Relaxed structures: In0.375Al0.375Ga0.25As0.625P0.375/In0.625Ga0.375As on InP(001)

Each layer is strained to the substrate's lattice, and an alloy is one quasirandom cell.

Bulk In0.375Al0.375Ga0.25As0.625P0.375, strained in its (001) plane (6 Al, 10 As, 4 Ga, 6 In and 6 P atoms), relaxed in r2SCAN+rVV10:
32
Lattice="8.3226 0 0 0 8.3226 0 0 0 11.1592" pbc="T T T"
In 4.078 0.014 0.71
Ga 4.069 4.146 0.696
Al 0.08 4.182 0.66
In 0.074 8.29 0.668
As 6.247 4.239 1.926
P 2.062 4.168 2.059
As 6.252 8.241 2.154
P 2.059 0.01 2.274
Al 2.034 2.145 3.447
Al 2.077 6.193 3.395
Al 6.239 6.169 3.449
In 6.286 2.153 3.505
As 0.022 6.136 4.769
As 4.135 6.129 4.769
P 0.117 2.188 4.873
As 4.049 2.176 4.88
In 0.048 0.017 6.245
Ga 0.053 4.142 6.227
Al 4.127 4.185 6.274
In 4.123 8.282 6.295
As 6.264 4.232 7.557
As 2.072 4.171 7.672
As 6.263 8.239 7.79
As 2.067 0.017 7.902
Al 2.024 6.188 9.098
Ga 6.306 6.163 9.101
Ga 2.074 2.163 9.155
In 6.244 2.151 9.162
P 0.028 6.122 10.413
As 4.139 6.133 10.397
P 0.112 2.188 10.516
P 4.047 2.191 10.509

A superlattice of the two layers (10 Al, 39 As, 12 Ga, 26 In and 9 P atoms), relaxed in r2SCAN:
96
Lattice="8.3226 0 0 0 8.3226 0 0 0 34.6431" pbc="T T T"
Al 0.08 4.178 0.738
In 0.073 8.307 0.736
In 4.081 0.002 0.81
Ga 4.072 4.171 0.757
As 6.246 4.26 1.995
P 2.066 4.155 2.121
As 6.26 8.236 2.234
P 2.052 0.02 2.347
Al 2.073 6.192 3.449
Al 2.038 2.146 3.518
Al 6.243 6.173 3.527
In 6.28 2.162 3.561
As 0.027 6.133 4.826
As 4.129 6.129 4.822
P 0.113 2.191 4.923
As 4.05 2.178 4.939
In 0.05 0.019 6.29
Ga 0.053 4.14 6.276
Al 4.125 4.187 6.322
In 4.122 8.28 6.343
As 6.265 4.233 7.592
As 2.07 4.17 7.71
As 6.265 8.24 7.828
As 2.066 0.017 7.944
Al 2.021 6.185 9.128
Ga 6.309 6.161 9.128
Ga 2.073 2.167 9.188
In 6.25 2.155 9.194
P 0.027 6.118 10.438
As 4.141 6.12 10.408
P 0.114 2.187 10.549
P 4.048 2.199 10.525
In 4.08 0.009 11.847
Al 0.081 4.183 11.844
Ga 4.071 4.146 11.88
In 0.077 8.283 11.851
As 6.25 4.237 13.107
P 2.063 4.17 13.236
As 6.232 8.237 13.299
P 2.086 8.32 13.419
Al 2.045 2.125 14.585
Al 2.09 6.199 14.564
Al 6.223 6.18 14.605
In 6.278 2.135 14.665
As 0.009 6.211 15.882
P 0.133 2.097 15.978
As 4.038 2.177 16.033
As 4.142 6.131 15.956
In 0.045 0.009 17.426
In 0.043 4.141 17.475
Ga 4.121 4.17 17.45
In 4.124 8.298 17.462
As 6.131 4.151 18.852
As 6.256 0.005 18.957
As 2.197 4.178 18.961
As 2.073 8.307 19.065
In 6.202 2.113 20.482
In 6.212 6.204 20.466
In 2.126 2.115 20.563
In 2.116 6.208 20.594
As 8.292 2.19 22.039
As 8.28 6.133 22.052
As 4.2 2.077 22.157
As 4.213 6.244 22.153
In 8.273 0.004 23.491
Ga 4.202 4.162 23.494
Ga 8.272 4.158 23.488
Ga 4.212 8.321 23.505
As 2.077 4.162 24.753
As 6.234 4.16 24.933
As 2.187 8.321 24.853
As 6.134 0.001 25.034
In 2.118 2.114 26.356
Ga 6.2 2.111 26.353
In 2.117 6.209 26.359
Ga 6.2 6.211 26.355
As 8.216 2.068 27.736
As 8.217 6.257 27.74
As 4.266 2.183 27.864
As 4.264 6.142 27.87
In 4.216 0.005 29.336
In 8.26 0.003 29.331
Ga 4.223 4.159 29.317
In 8.274 4.161 29.28
As 2.176 4.153 30.672
As 2.076 0.015 30.827
As 6.157 4.165 30.815
As 6.239 0.002 30.976
In 2.099 2.139 32.343
In 2.106 6.192 32.3
In 6.227 2.14 32.458
In 6.219 6.188 32.463
As 0.063 6.13 33.917
As 0.04 2.192 33.956
As 4.122 2.173 33.993
As 4.097 6.16 33.977
